Relaxed structures from a DFT study of the reaction N2H4* → 2 NH2* on Ir(111) precovered with 3.9 NH per nm²

They can include metastable forms and reference structures, such as a clean host or a free molecule. Learned potentials proposed many of the starting structures, and made any amorphous part.

A slab (H4Ir96N4), relaxed in rev-vdW-DF2 with the first 64 atoms held:
104
Lattice="10.9144 0 0 -5.4572 9.4522 0 0 0 27.5" pbc="T T F"
Ir 1.364 0.788 6
Ir 4.093 0.788 6
Ir 6.822 0.788 6
Ir 9.55 0.788 6
Ir 0 3.151 6
Ir 2.729 3.151 6
Ir 5.457 3.151 6
Ir 8.186 3.151 6
Ir -1.364 5.514 6
Ir 1.364 5.514 6
Ir 4.093 5.514 6
Ir 6.822 5.514 6
Ir -2.729 7.877 6
Ir 0 7.877 6
Ir 2.729 7.877 6
Ir 5.457 7.877 6
Ir 0 0 8.228
Ir 2.729 0 8.228
Ir 5.457 0 8.228
Ir 8.186 0 8.228
Ir -1.364 2.363 8.228
Ir 1.364 2.363 8.228
Ir 4.093 2.363 8.228
Ir 6.822 2.363 8.228
Ir -2.729 4.726 8.228
Ir 0 4.726 8.228
Ir 2.729 4.726 8.228
Ir 5.457 4.726 8.228
Ir -4.093 7.089 8.228
Ir -1.364 7.089 8.228
Ir 1.364 7.089 8.228
Ir 4.093 7.089 8.228
Ir 0 1.575 10.456
Ir 2.729 1.575 10.456
Ir 5.457 1.575 10.456
Ir 8.186 1.575 10.456
Ir -1.364 3.938 10.456
Ir 1.364 3.938 10.456
Ir 4.093 3.938 10.456
Ir 6.822 3.938 10.456
Ir -2.729 6.301 10.456
Ir 0 6.301 10.456
Ir 2.729 6.301 10.456
Ir 5.457 6.301 10.456
Ir -4.093 8.665 10.456
Ir -1.364 8.665 10.456
Ir 1.364 8.665 10.456
Ir 4.093 8.665 10.456
Ir 1.364 0.788 12.684
Ir 4.093 0.788 12.684
Ir 6.822 0.788 12.684
Ir 9.55 0.788 12.684
Ir 0 3.151 12.684
Ir 2.729 3.151 12.684
Ir 5.457 3.151 12.684
Ir 8.186 3.151 12.684
Ir -1.364 5.514 12.684
Ir 1.364 5.514 12.684
Ir 4.093 5.514 12.684
Ir 6.822 5.514 12.684
Ir -2.729 7.877 12.684
Ir 0 7.877 12.684
Ir 2.729 7.877 12.684
Ir 5.457 7.877 12.684
Ir 0.013 0.007 14.908
Ir 2.733 0.005 14.907
Ir 5.449 0.001 14.904
Ir 8.199 0.006 14.9
Ir -1.36 2.365 14.873
Ir 1.365 2.367 14.925
Ir 4.089 2.358 14.869
Ir 6.826 2.356 14.91
Ir -2.723 4.731 14.904
Ir -0.001 4.715 14.904
Ir 2.733 4.716 14.894
Ir 5.462 4.713 14.896
Ir -4.085 7.095 14.901
Ir -1.354 7.086 14.897
Ir 1.364 7.088 14.899
Ir 4.089 7.083 14.889
Ir 1.381 3.944 17.138
Ir 6.833 3.991 17.056
Ir 5.413 6.271 17.074
Ir 4.108 8.607 17.061
Ir 1.372 8.705 17.077
Ir 0.053 1.536 17.159
Ir 5.509 1.53 17.172
Ir 8.165 1.534 17.168
Ir 2.714 1.585 17.154
Ir 4.151 3.944 17.159
Ir -1.391 3.951 17.152
Ir -2.711 6.26 17.163
Ir 0.028 6.288 17.16
Ir 2.772 6.322 17.179
Ir -1.319 8.624 17.151
Ir -4.11 8.665 17.175
N -1.349 2.34 18.365
N 4.122 2.345 18.381
N 1.4 5.514 18.414
N -2.719 7.857 18.397
H 4.134 2.345 19.405
H 9.56 2.326 19.389
H 1.39 5.529 19.438
H -2.719 7.852 19.42
